Relaxed structures from a DFT study of Au on Mo's site in free-standing monolayer 2H-MoS2

They can include metastable forms and reference structures, such as a clean host or a free molecule. Learned potentials proposed many of the starting structures, and made any amorphous part.

A slab (AuMo35S72, charge +1, net moment 2 μB), relaxed in r2SCAN+rVV10:
108
Lattice="19.0338 0 0 -9.5169 16.4837 0 0 0 19" pbc="T T F"
S -0.042 2.049 7.795
S -7.762 15.422 7.795
S 3.199 1.846 7.868
S 6.371 1.838 7.905
S 9.529 1.834 7.934
S 4.778 4.598 7.905
S 7.942 4.585 7.929
S 11.103 4.579 7.943
S 14.26 4.577 7.945
S -1.617 4.656 7.889
S 1.603 4.667 7.873
S -3.185 7.342 7.93
S 6.353 7.334 7.934
S 9.517 7.325 7.943
S 12.683 7.322 7.941
S -0.002 7.36 7.918
S 3.183 7.352 7.922
S -4.75 10.054 7.93
S -1.581 10.076 7.928
S 1.59 10.084 7.934
S 4.758 10.079 7.945
S 11.094 10.06 7.945
S -6.293 12.754 7.889
S -3.144 12.801 7.918
S 0.012 12.818 7.934
S -4.673 15.537 7.874
S -1.558 15.564 7.922
S 1.591 15.564 7.945
S 12.684 1.83 7.953
S 15.83 1.793 7.978
S 7.927 10.069 7.952
S 3.174 12.821 7.957
S 6.335 12.823 7.991
S 9.468 12.812 7.978
S 4.756 15.558 7.991
S 7.92 15.561 8.054
Au 0.431 0.248 9.258
Mo 1.59 2.847 9.401
Mo 4.771 2.754 9.444
Mo -6.256 16.436 9.401
Mo 6.364 0.001 9.464
Mo 9.519 0.003 9.493
Mo 12.668 -0.001 9.516
Mo 7.936 2.749 9.481
Mo 11.098 2.75 9.502
Mo 14.259 2.753 9.514
Mo 17.38 2.859 9.455
Mo -3.184 5.519 9.488
Mo 0 5.525 9.461
Mo 3.184 5.51 9.463
Mo 6.349 5.497 9.481
Mo 9.517 5.494 9.496
Mo 12.684 5.497 9.501
Mo 4.762 8.241 9.492
Mo 7.931 8.235 9.502
Mo 11.103 8.235 9.501
Mo 14.273 8.24 9.495
Mo -1.59 8.251 9.486
Mo 1.588 8.251 9.483
Mo -6.329 10.965 9.489
Mo -3.166 10.981 9.486
Mo 0 10.989 9.492
Mo 3.166 10.985 9.505
Mo 6.334 10.97 9.516
Mo 9.514 10.971 9.514
Mo 11.167 13.621 9.455
Mo -4.732 13.721 9.461
Mo -1.577 13.733 9.483
Mo 1.58 13.733 9.505
Mo 4.736 13.723 9.541
Mo 7.884 13.703 9.595
Mo 6.293 16.459 9.595
S -0.037 1.878 10.92
S -7.909 15.512 10.92
S 3.158 1.823 10.954
S 6.336 1.836 11.02
S -1.585 4.633 11.045
S 1.591 4.601 11.012
S 4.759 4.568 11.02
S 7.926 4.576 11.043
S 0.002 7.336 11.035
S 3.173 7.324 11.038
S -1.585 10.073 11.048
S -6.297 12.794 11.045
S -3.162 12.817 11.035
S -4.736 15.56 11.012
S -1.588 15.569 11.038
S 9.508 1.834 11.051
S 12.674 1.839 11.07
S 15.86 1.858 11.071
S 11.097 4.581 11.058
S 14.27 4.595 11.059
S -3.174 7.339 11.051
S 6.343 7.316 11.05
S 9.516 7.319 11.058
S 12.688 7.325 11.058
S -4.747 10.065 11.051
S 1.579 10.067 11.052
S 4.746 10.055 11.063
S 7.93 10.055 11.07
S 11.115 10.06 11.059
S -0.009 12.816 11.053
S 3.142 12.803 11.077
S 6.297 12.767 11.105
S 9.539 12.805 11.071
S 1.565 15.565 11.064
S 4.689 15.553 11.106
S 7.763 15.47 11.205

A slab (AuMo35S72, charge +1), relaxed in r2SCAN+rVV10:
108
Lattice="19.0338 0 0 -9.5169 16.4837 0 0 0 19" pbc="T T F"
S -0.017 2.073 7.79
S -7.736 15.434 7.793
S 6.38 1.841 7.921
S 3.211 1.854 7.88
S -1.613 4.628 7.921
S 4.784 4.605 7.921
S 7.947 4.588 7.948
S 1.61 4.682 7.887
S -0.005 7.358 7.936
S 3.186 7.358 7.939
S -1.586 10.074 7.947
S -6.318 12.773 7.921
S -3.149 12.801 7.936
S -4.66 15.537 7.887
S -1.553 15.563 7.939
S 9.534 1.834 7.954
S 12.683 1.826 7.975
S 15.831 1.8 7.999
S 11.105 4.579 7.964
S 14.259 4.568 7.969
S -3.186 7.334 7.951
S 6.355 7.339 7.954
S 9.519 7.327 7.964
S 12.682 7.322 7.961
S -4.759 10.058 7.951
S 1.589 10.085 7.954
S 4.758 10.082 7.967
S 7.923 10.069 7.976
S 11.086 10.063 7.969
S 0.011 12.818 7.953
S 3.176 12.822 7.979
S 6.339 12.824 8.02
S 9.474 12.807 7.999
S 1.594 15.563 7.967
S 4.76 15.56 8.02
S 7.95 15.577 8.123
Au 0.476 0.279 9.274
Mo 1.598 2.864 9.411
Mo -6.24 16.436 9.411
Mo 6.371 0.003 9.48
Mo 9.521 0.002 9.512
Mo 12.666 0.001 9.542
Mo 14.255 2.744 9.541
Mo 4.781 2.76 9.457
Mo 7.94 2.751 9.499
Mo 11.101 2.75 9.525
Mo 17.373 2.822 9.483
Mo -3.182 5.509 9.509
Mo 0.005 5.522 9.478
Mo 3.189 5.517 9.48
Mo 6.353 5.501 9.499
Mo 9.52 5.496 9.517
Mo 12.685 5.497 9.523
Mo -1.592 8.248 9.504
Mo 4.762 8.245 9.513
Mo 7.932 8.237 9.525
Mo 11.104 8.236 9.523
Mo 14.27 8.239 9.514
Mo 1.587 8.251 9.501
Mo -6.337 10.973 9.509
Mo -3.171 10.981 9.504
Mo -0.004 10.987 9.51
Mo 3.165 10.986 9.526
Mo 6.333 10.968 9.542
Mo 9.504 10.972 9.542
Mo 11.127 13.633 9.484
Mo -4.734 13.727 9.479
Mo -1.579 13.733 9.501
Mo 1.58 13.731 9.526
Mo 4.733 13.721 9.567
Mo 7.894 13.714 9.627
Mo 6.309 16.46 9.627
S -0.011 1.888 10.94
S -7.894 15.531 10.938
S 3.167 1.829 10.963
S 6.341 1.839 11.037
S 1.599 4.609 11.03
S 4.764 4.572 11.037
S -4.728 15.564 11.03
S 9.509 1.834 11.071
S 12.668 1.836 11.098
S 15.859 1.868 11.105
S -1.581 4.617 11.055
S 7.929 4.577 11.063
S 11.099 4.583 11.08
S 14.27 4.592 11.08
S -3.174 7.334 11.069
S 0 7.333 11.053
S 3.173 7.327 11.057
S 6.343 7.317 11.071
S 9.519 7.319 11.08
S 12.689 7.325 11.08
S -4.753 10.068 11.069
S -1.59 10.072 11.065
S 1.575 10.066 11.072
S 4.742 10.055 11.087
S 7.924 10.052 11.098
S 11.112 10.061 11.081
S -6.31 12.806 11.056
S -3.167 12.818 11.052
S -0.012 12.815 11.071
S 3.14 12.802 11.101
S 6.296 12.761 11.132
S 9.546 12.798 11.106
S -1.586 15.569 11.056
S 1.562 15.563 11.086
S 4.683 15.555 11.132
S 7.775 15.477 11.21

A slab (AuMo35S72, charge +1), relaxed in r2SCAN+rVV10:
108
Lattice="19.0338 0 0 -9.5169 16.4837 0 0 0 19" pbc="T T F"
S 0.001 2.121 7.872
S -7.671 15.42 7.862
S 7.682 15.425 7.872
S 3.171 1.832 8.009
S 6.354 1.842 8.012
S 9.518 1.839 8.02
S 12.682 1.842 8.013
S 15.866 1.829 8.012
S -1.609 4.649 8.006
S 1.611 4.65 8.005
S 4.772 4.581 8.012
S 7.937 4.582 8.021
S 11.1 4.581 8.022
S 14.264 4.581 8.013
S -3.18 7.343 8.011
S 3.181 7.344 8.01
S 6.352 7.322 8.02
S 9.518 7.321 8.021
S 12.684 7.322 8.02
S 0.001 7.355 8.005
S -4.746 10.057 8.01
S -1.582 10.075 8.012
S 1.583 10.075 8.012
S 4.748 10.057 8.009
S 7.936 10.061 8.011
S 11.1 10.061 8.011
S -6.293 12.763 8.002
S -3.146 12.806 8.004
S 0.001 12.817 8.012
S 3.148 12.806 8.005
S 6.296 12.765 8.004
S 9.516 12.823 8.007
S -4.682 15.554 8.002
S -1.565 15.566 8.01
S 1.568 15.567 8.01
S 4.687 15.554 8.005
Au -9.507 16.481 8.91
Mo -7.868 13.724 9.545
Mo -6.3 16.436 9.548
Mo 6.376 0.005 9.564
Mo 9.518 0.003 9.574
Mo 12.66 0.005 9.565
Mo 4.757 2.746 9.565
Mo 14.28 2.745 9.567
Mo -1.565 2.808 9.553
Mo 1.567 2.809 9.553
Mo 7.933 2.751 9.577
Mo 11.103 2.751 9.577
Mo 0.001 5.536 9.563
Mo 3.193 5.519 9.564
Mo 6.35 5.494 9.577
Mo 9.518 5.495 9.581
Mo 12.686 5.493 9.578
Mo 15.843 5.518 9.565
Mo 4.762 8.24 9.574
Mo 7.935 8.239 9.576
Mo 11.101 8.239 9.577
Mo 14.273 8.24 9.575
Mo -1.586 8.251 9.571
Mo 1.588 8.251 9.57
Mo -3.164 10.984 9.57
Mo 0.001 10.989 9.572
Mo 3.166 10.984 9.57
Mo 6.334 10.96 9.563
Mo 9.518 10.993 9.564
Mo 12.701 10.961 9.563
Mo -4.722 13.716 9.561
Mo -1.577 13.733 9.57
Mo 1.578 13.733 9.57
Mo 4.723 13.715 9.562
Mo 7.867 13.723 9.551
Mo 6.302 16.435 9.554
S 3.141 1.812 11.097
S 6.34 1.835 11.128
S 9.518 1.835 11.134
S 12.696 1.835 11.129
S 15.895 1.812 11.1
S 0.001 2.014 11.13
S -1.599 4.623 11.11
S 1.602 4.624 11.11
S 4.76 4.572 11.128
S 7.932 4.579 11.137
S 11.103 4.579 11.138
S 14.276 4.572 11.129
S -3.175 7.335 11.131
S 0.001 7.345 11.13
S 3.177 7.336 11.13
S 6.349 7.325 11.134
S 9.518 7.326 11.137
S 12.687 7.325 11.134
S -4.752 10.066 11.13
S -1.583 10.075 11.131
S 1.585 10.075 11.131
S 4.753 10.066 11.13
S 7.938 10.077 11.127
S 11.097 10.077 11.127
S -6.315 12.788 11.106
S -3.156 12.812 11.129
S 0.001 12.818 11.131
S 3.156 12.811 11.129
S 6.314 12.785 11.109
S 9.518 12.859 11.095
S -7.776 15.48 11.122
S 7.774 15.476 11.129
S -4.712 15.559 11.108
S -1.575 15.567 11.13
S 1.577 15.566 11.13
S 4.713 15.558 11.11

A slab (AuMo35S72, charge +1, net moment 4 μB), relaxed in r2SCAN+rVV10:
108
Lattice="19.0338 0 0 -9.5169 16.4837 0 0 0 19" pbc="T T F"
S 6.335 1.833 7.94
S 9.509 1.834 7.941
S 12.676 1.838 7.943
S -0.042 2.005 7.912
S -1.609 4.648 7.934
S 1.586 4.625 7.944
S 4.753 4.571 7.942
S 7.923 4.575 7.941
S 11.092 4.578 7.942
S 14.259 4.591 7.943
S -3.178 7.344 7.94
S 3.176 7.335 7.943
S 6.341 7.318 7.941
S 9.511 7.317 7.941
S 12.683 7.322 7.941
S 0.001 7.352 7.94
S -4.744 10.058 7.937
S -1.577 10.078 7.94
S 1.592 10.08 7.941
S 4.76 10.071 7.942
S 7.928 10.058 7.94
S 11.106 10.052 7.939
S -6.292 12.762 7.924
S -3.147 12.808 7.937
S 0.01 12.822 7.94
S 3.172 12.821 7.943
S 6.332 12.808 7.934
S 9.52 12.796 7.946
S -7.778 15.43 7.876
S -4.716 15.546 7.936
S 7.887 15.542 7.94
S -1.575 15.567 7.94
S 1.586 15.571 7.942
S 4.743 15.565 7.937
S 3.141 1.816 7.957
S 15.845 1.849 7.956
Mo 6.358 -0.001 9.497
Mo 9.518 0.004 9.499
Mo 12.682 0.004 9.501
Mo 15.809 0.007 9.502
Au 0.192 0.109 9.5
Mo 4.745 2.74 9.499
Mo 7.922 2.745 9.498
Mo 11.09 2.749 9.5
Mo 1.553 2.812 9.503
Mo 14.254 2.763 9.503
Mo -1.64 2.852 9.51
Mo -3.192 5.527 9.502
Mo -0.008 5.533 9.503
Mo 3.178 5.506 9.501
Mo 6.337 5.488 9.499
Mo 9.508 5.49 9.499
Mo 12.677 5.497 9.5
Mo 4.762 8.241 9.499
Mo 7.925 8.231 9.498
Mo 11.099 8.23 9.498
Mo 14.273 8.241 9.499
Mo -1.587 8.255 9.5
Mo 1.59 8.254 9.5
Mo -6.327 10.957 9.497
Mo -3.161 10.983 9.498
Mo 0.007 10.994 9.499
Mo 3.176 10.99 9.5
Mo 6.344 10.981 9.499
Mo 9.519 10.964 9.497
Mo -7.867 13.639 9.49
Mo -4.729 13.711 9.495
Mo -1.574 13.734 9.498
Mo 1.589 13.74 9.499
Mo 4.756 13.736 9.5
Mo 7.909 13.687 9.498
Mo -6.304 16.423 9.496
S 3.144 1.813 11.041
S 9.524 12.797 11.044
S 6.335 1.832 11.055
S 9.508 1.833 11.057
S 12.674 1.838 11.059
S 15.841 1.848 11.053
S -0.043 2.032 11.124
S 1.588 4.626 11.061
S 4.754 4.57 11.057
S 7.923 4.575 11.056
S 11.091 4.579 11.057
S 14.258 4.593 11.06
S -1.611 4.655 11.075
S -3.179 7.347 11.061
S 3.177 7.336 11.058
S 6.342 7.318 11.057
S 9.511 7.317 11.056
S 12.682 7.324 11.057
S 0.001 7.354 11.061
S -4.746 10.06 11.059
S -1.578 10.08 11.058
S 1.592 10.081 11.058
S 4.761 10.071 11.057
S 7.93 10.059 11.056
S 11.105 10.054 11.056
S -6.296 12.767 11.065
S -3.149 12.81 11.057
S 0.009 12.823 11.057
S 3.172 12.821 11.057
S 6.334 12.808 11.064
S -7.799 15.445 11.087
S -4.717 15.546 11.055
S 7.887 15.542 11.061
S -1.576 15.567 11.055
S 1.584 15.571 11.057
S 4.742 15.564 11.065

A slab (AuMo35S72, charge +2, net moment 1 μB), relaxed in HSE06:
108
Lattice="18.902 0 0 -9.451 16.3696 0 0 0 19" pbc="T T F"
S -0.017 2.046 7.801
S -7.684 15.331 7.801
S 3.192 1.842 7.872
S 6.338 1.831 7.908
S 9.468 1.823 7.94
S -1.602 4.607 7.907
S 1.6 4.644 7.875
S 4.755 4.573 7.908
S 7.895 4.558 7.934
S -3.165 7.284 7.94
S -0.004 7.307 7.924
S 3.164 7.305 7.926
S 6.314 7.288 7.94
S 12.594 7.271 7.949
S -4.725 9.986 7.94
S -1.574 10.003 7.936
S 1.578 10.014 7.941
S -6.261 12.678 7.907
S -3.124 12.712 7.924
S 0.01 12.728 7.941
S -4.627 15.433 7.876
S -1.542 15.457 7.926
S 12.595 1.815 7.962
S 15.726 1.787 7.987
S 11.029 4.549 7.951
S 14.159 4.537 7.956
S 9.454 7.276 7.951
S 4.724 10.008 7.954
S 7.87 10 7.961
S 11.009 9.994 7.956
S 3.148 12.73 7.966
S 6.283 12.727 8.003
S 9.412 12.727 7.988
S 4.712 15.447 8.003
S 1.579 15.456 7.955
S 7.844 15.442 8.084
Au 0.427 0.244 9.265
Mo 4.751 2.742 9.44
Mo 1.592 2.839 9.399
Mo -6.194 16.328 9.4
Mo 6.328 0.005 9.46
Mo 9.454 0.004 9.492
Mo 12.574 0.003 9.522
Mo 7.887 2.734 9.479
Mo 11.025 2.732 9.504
Mo 14.158 2.725 9.52
Mo 17.275 2.811 9.456
Mo 0.007 5.482 9.459
Mo 3.168 5.476 9.46
Mo 6.312 5.463 9.478
Mo 9.455 5.458 9.497
Mo 12.597 5.46 9.504
Mo 15.742 5.469 9.49
Mo -1.581 8.189 9.485
Mo 1.577 8.192 9.481
Mo 4.73 8.184 9.492
Mo 7.879 8.181 9.504
Mo 11.027 8.179 9.504
Mo 14.17 8.181 9.496
Mo -3.148 10.905 9.485
Mo -0.004 10.91 9.491
Mo 3.142 10.907 9.507
Mo 6.29 10.888 9.521
Mo 9.439 10.899 9.52
Mo 12.608 10.897 9.49
Mo -7.828 13.556 9.456
Mo -4.699 13.633 9.46
Mo -1.567 13.639 9.482
Mo 1.566 13.636 9.507
Mo 4.693 13.622 9.546
Mo 7.812 13.612 9.607
Mo 6.243 16.33 9.606
S 3.153 1.82 10.944
S -0.003 1.886 10.928
S -7.816 15.423 10.929
S 6.301 1.829 11.01
S 9.443 1.824 11.044
S 4.735 4.542 11.01
S 7.876 4.547 11.036
S -1.567 4.588 11.028
S 1.591 4.579 11.005
S -3.152 7.282 11.043
S 0.002 7.282 11.026
S 3.153 7.274 11.029
S 6.301 7.266 11.043
S -4.72 9.998 11.043
S -1.579 10.001 11.04
S 1.564 9.994 11.045
S -6.26 12.718 11.029
S -3.143 12.729 11.027
S -0.013 12.726 11.045
S -4.687 15.458 11.006
S -1.574 15.463 11.03
S 12.581 1.826 11.07
S 15.758 1.853 11.07
S 11.021 4.552 11.053
S 14.171 4.558 11.054
S 9.453 7.269 11.053
S 12.6 7.275 11.055
S 4.709 9.98 11.059
S 7.873 9.982 11.07
S 11.033 9.993 11.054
S 3.113 12.71 11.074
S 6.239 12.66 11.108
S 9.486 12.721 11.07
S 4.633 15.442 11.108
S 1.547 15.457 11.059
S 7.671 15.341 11.199

A slab (AuMo35S72, charge +2, net moment 3 μB), relaxed in HSE06:
108
Lattice="18.902 0 0 -9.451 16.3696 0 0 0 19" pbc="T T F"
S 6.308 1.823 7.948
S 9.447 1.821 7.948
S -0.037 1.966 7.937
S 4.734 4.549 7.948
S 7.876 4.546 7.95
S -1.594 4.611 7.931
S 1.585 4.608 7.934
S 14.157 4.561 7.95
S -3.158 7.29 7.947
S 0 7.299 7.949
S 6.301 7.27 7.948
S 9.448 7.266 7.95
S 12.596 7.271 7.948
S -4.716 9.988 7.948
S -1.57 10.006 7.949
S 1.578 10.008 7.949
S 11.03 9.979 7.95
S -6.255 12.683 7.931
S -3.13 12.719 7.949
S 0.006 12.731 7.95
S 6.276 12.711 7.938
S -7.767 15.354 7.938
S -4.667 15.436 7.934
S 4.695 15.449 7.939
S 3.153 1.819 7.961
S 12.581 1.824 7.951
S 15.715 1.831 7.959
S 11.017 4.548 7.95
S 3.157 7.288 7.95
S 4.724 9.998 7.951
S 7.871 9.982 7.951
S 3.145 12.728 7.954
S 9.445 12.693 7.959
S 7.829 15.433 7.998
S -1.56 15.459 7.95
S 1.571 15.461 7.951
Mo 6.318 0 9.5
Mo 9.454 0.004 9.501
Mo 12.588 0.001 9.503
Mo 15.665 0.003 9.505
Au 0.392 0.226 9.49
Mo 4.736 2.733 9.498
Mo 7.876 2.728 9.5
Mo 11.013 2.731 9.502
Mo 14.147 2.745 9.502
Mo 1.575 2.834 9.497
Mo 17.253 2.833 9.499
Mo -0.001 5.486 9.499
Mo 3.16 5.47 9.499
Mo 6.301 5.456 9.5
Mo 9.446 5.453 9.501
Mo 12.59 5.46 9.501
Mo 15.735 5.481 9.5
Mo -1.578 8.193 9.501
Mo 1.579 8.195 9.501
Mo 4.731 8.184 9.501
Mo 7.872 8.171 9.501
Mo 11.024 8.172 9.501
Mo 14.172 8.182 9.501
Mo -3.144 10.904 9.501
Mo 0.004 10.915 9.501
Mo 3.151 10.91 9.502
Mo 6.296 10.9 9.502
Mo 9.451 10.878 9.502
Mo 12.615 10.885 9.501
Mo 11.081 13.524 9.5
Mo -4.7 13.625 9.5
Mo -1.564 13.638 9.501
Mo 1.573 13.642 9.502
Mo 4.72 13.637 9.503
Mo 7.836 13.564 9.504
Mo -6.208 16.315 9.497
S 3.152 1.819 11.032
S 15.717 1.834 11.045
S 9.447 12.693 11.045
S 7.822 15.428 11.017
S 6.306 1.824 11.051
S 9.446 1.821 11.054
S 12.581 1.825 11.053
S -0.036 1.957 11.052
S 4.733 4.548 11.051
S 7.875 4.546 11.051
S 11.017 4.548 11.052
S -1.593 4.61 11.068
S 1.584 4.605 11.063
S 14.158 4.562 11.053
S -3.158 7.29 11.054
S 0 7.297 11.051
S 3.157 7.286 11.051
S 6.301 7.269 11.054
S 9.448 7.266 11.052
S 12.596 7.272 11.053
S -4.716 9.989 11.054
S -1.57 10.005 11.053
S 1.577 10.007 11.053
S 4.724 9.997 11.053
S 7.871 9.981 11.053
S 11.031 9.979 11.053
S -6.255 12.684 11.069
S -3.13 12.719 11.052
S 0.005 12.731 11.053
S 3.144 12.727 11.051
S 6.276 12.709 11.068
S -7.774 15.359 11.053
S -4.669 15.437 11.063
S 4.694 15.449 11.069
S -1.562 15.459 11.051
S 1.569 15.461 11.054

A slab (AuMo35S72, charge +2, net moment 1 μB), relaxed in HSE06:
108
Lattice="18.902 0 0 -9.451 16.3696 0 0 0 19" pbc="T T F"
S -0.009 2.097 7.792
S -7.746 15.348 7.828
S 3.187 1.843 7.878
S 6.334 1.828 7.913
S 9.471 1.82 7.943
S -1.6 4.628 7.912
S 4.756 4.573 7.913
S 7.896 4.552 7.939
S 1.607 4.664 7.879
S -3.165 7.287 7.943
S -0.003 7.319 7.926
S 3.167 7.312 7.931
S 6.314 7.283 7.946
S -4.728 9.986 7.943
S -1.578 10.01 7.939
S 1.577 10.018 7.945
S -6.277 12.682 7.909
S -3.137 12.718 7.929
S 0.005 12.731 7.944
S -4.655 15.436 7.884
S -1.553 15.458 7.93
S 12.609 1.812 7.964
S 15.759 1.772 7.999
S 11.034 4.542 7.955
S 14.167 4.527 7.961
S 9.456 7.267 7.956
S 12.597 7.262 7.953
S 4.724 10.006 7.959
S 7.869 9.987 7.968
S 11.015 9.98 7.959
S 3.147 12.729 7.97
S 6.278 12.711 8.002
S 9.402 12.696 7.987
S 4.723 15.441 8.009
S 1.58 15.456 7.958
S 7.843 15.415 8.076
Au 0.374 0.294 9.27
Mo 4.748 2.742 9.445
Mo 1.6 2.858 9.404
Mo -6.223 16.333 9.41
Mo 6.313 0.005 9.464
Mo 9.451 0.003 9.494
Mo 12.583 0.001 9.522
Mo 7.888 2.729 9.482
Mo 11.032 2.725 9.507
Mo 14.176 2.714 9.524
Mo -1.597 2.831 9.457
Mo -3.159 5.471 9.494
Mo 0.01 5.499 9.464
Mo 3.173 5.486 9.465
Mo 6.313 5.459 9.484
Mo 9.459 5.45 9.502
Mo 12.604 5.45 9.508
Mo -1.581 8.196 9.489
Mo 1.578 8.199 9.486
Mo 4.732 8.185 9.498
Mo 7.88 8.171 9.51
Mo 11.03 8.169 9.508
Mo 14.17 8.18 9.5
Mo -3.154 10.908 9.488
Mo -0.006 10.915 9.495
Mo 3.142 10.907 9.511
Mo 6.287 10.882 9.528
Mo 9.445 10.88 9.523
Mo 12.606 10.894 9.493
Mo 11.052 13.543 9.465
Mo -4.716 13.636 9.465
Mo -1.575 13.641 9.484
Mo 1.564 13.636 9.509
Mo 4.695 13.618 9.549
Mo 7.825 13.574 9.595
Mo 6.265 16.295 9.62
S 0.01 1.944 10.95
S -7.882 15.437 10.919
S 3.148 1.825 10.951
S 6.298 1.826 11.014
S 9.447 1.819 11.046
S 4.736 4.542 11.016
S 7.878 4.54 11.04
S -1.563 4.605 11.031
S 1.597 4.598 11.011
S -3.152 7.285 11.047
S 0.002 7.294 11.032
S 3.155 7.281 11.036
S 6.302 7.26 11.05
S -4.722 9.998 11.046
S -1.583 10.007 11.043
S 1.562 10 11.05
S -6.274 12.718 11.037
S -3.153 12.734 11.028
S -0.018 12.73 11.048
S -4.712 15.46 11.009
S -1.583 15.464 11.031
S 12.595 1.821 11.072
S 15.789 1.841 11.071
S 11.027 4.543 11.057
S 14.179 4.547 11.058
S 9.456 7.259 11.059
S 12.605 7.266 11.059
S 4.708 9.98 11.066
S 7.873 9.971 11.074
S 11.039 9.981 11.059
S 3.112 12.71 11.077
S 6.244 12.659 11.111
S 9.471 12.695 11.075
S 4.637 15.433 11.108
S 1.549 15.457 11.059
S 7.678 15.335 11.208

A slab (AuMo35S72, charge +1, net moment 2 μB), relaxed in HSE06:
108
Lattice="18.902 0 0 -9.451 16.3696 0 0 0 19" pbc="T T F"
S -0.04 2.043 7.804
S -7.702 15.313 7.804
S 3.176 1.834 7.872
S 6.327 1.825 7.909
S 9.463 1.821 7.939
S 11.025 4.547 7.949
S -1.608 4.628 7.893
S 1.591 4.642 7.877
S 4.744 4.567 7.909
S 7.887 4.554 7.934
S -3.163 7.293 7.936
S -0.003 7.312 7.923
S 3.161 7.304 7.926
S 6.308 7.284 7.939
S 9.451 7.274 7.949
S 12.595 7.271 7.947
S -4.716 9.984 7.936
S -1.569 10.007 7.934
S 1.58 10.016 7.939
S -6.247 12.663 7.893
S -3.119 12.711 7.923
S 0.013 12.729 7.939
S -4.635 15.426 7.877
S -1.545 15.455 7.926
S 12.595 1.817 7.959
S 15.717 1.778 7.984
S 14.16 4.547 7.951
S 4.725 10.009 7.951
S 7.871 9.998 7.959
S 11.018 9.989 7.951
S 3.151 12.732 7.963
S 6.287 12.731 7.995
S 9.399 12.722 7.983
S 4.718 15.448 7.995
S 1.58 15.456 7.951
S 7.856 15.448 8.059
Au 0.424 0.245 9.256
Mo 4.738 2.735 9.439
Mo 1.576 2.835 9.397
Mo -6.207 16.316 9.397
Mo 6.322 -0.001 9.459
Mo 9.453 0.002 9.49
Mo 12.579 -0.001 9.515
Mo 7.88 2.73 9.477
Mo 11.02 2.731 9.5
Mo 14.158 2.735 9.511
Mo -1.641 2.844 9.45
Mo -3.163 5.484 9.486
Mo 0.001 5.49 9.457
Mo 3.161 5.475 9.459
Mo 6.304 5.459 9.477
Mo 9.451 5.456 9.494
Mo 12.595 5.459 9.499
Mo -1.579 8.195 9.483
Mo 1.577 8.196 9.48
Mo 4.729 8.185 9.49
Mo 7.875 8.178 9.5
Mo 11.026 8.178 9.499
Mo 14.174 8.183 9.493
Mo -6.283 10.888 9.486
Mo -3.143 10.905 9.483
Mo 0.001 10.913 9.489
Mo 3.144 10.909 9.503
Mo 6.289 10.894 9.515
Mo 9.448 10.894 9.511
Mo -7.808 13.527 9.45
Mo -4.696 13.625 9.457
Mo -1.565 13.637 9.48
Mo 1.568 13.638 9.503
Mo 4.701 13.627 9.539
Mo 7.824 13.604 9.589
Mo 6.243 16.343 9.589
S 3.135 1.81 10.94
S -0.031 1.872 10.908
S -7.845 15.406 10.908
S 6.291 1.823 11.008
S 9.44 1.822 11.04
S 4.725 4.536 11.008
S 7.87 4.544 11.032
S 11.019 4.55 11.048
S -1.574 4.604 11.035
S 1.58 4.575 11.001
S 14.171 4.564 11.048
S -3.152 7.29 11.041
S 0.002 7.287 11.024
S 3.151 7.274 11.027
S 6.298 7.264 11.04
S 9.45 7.268 11.048
S 12.6 7.275 11.048
S -4.713 9.995 11.041
S -1.574 10.004 11.038
S 1.567 9.998 11.043
S 11.038 9.99 11.048
S -6.251 12.704 11.035
S -3.139 12.728 11.024
S -0.009 12.728 11.043
S -4.698 15.45 11.001
S -1.576 15.461 11.027
S 12.585 1.827 11.06
S 15.749 1.844 11.057
S 4.712 9.985 11.054
S 7.875 9.985 11.06
S 3.12 12.714 11.067
S 6.251 12.677 11.095
S 9.471 12.717 11.057
S 4.654 15.444 11.095
S 1.553 15.458 11.054
S 7.699 15.358 11.196
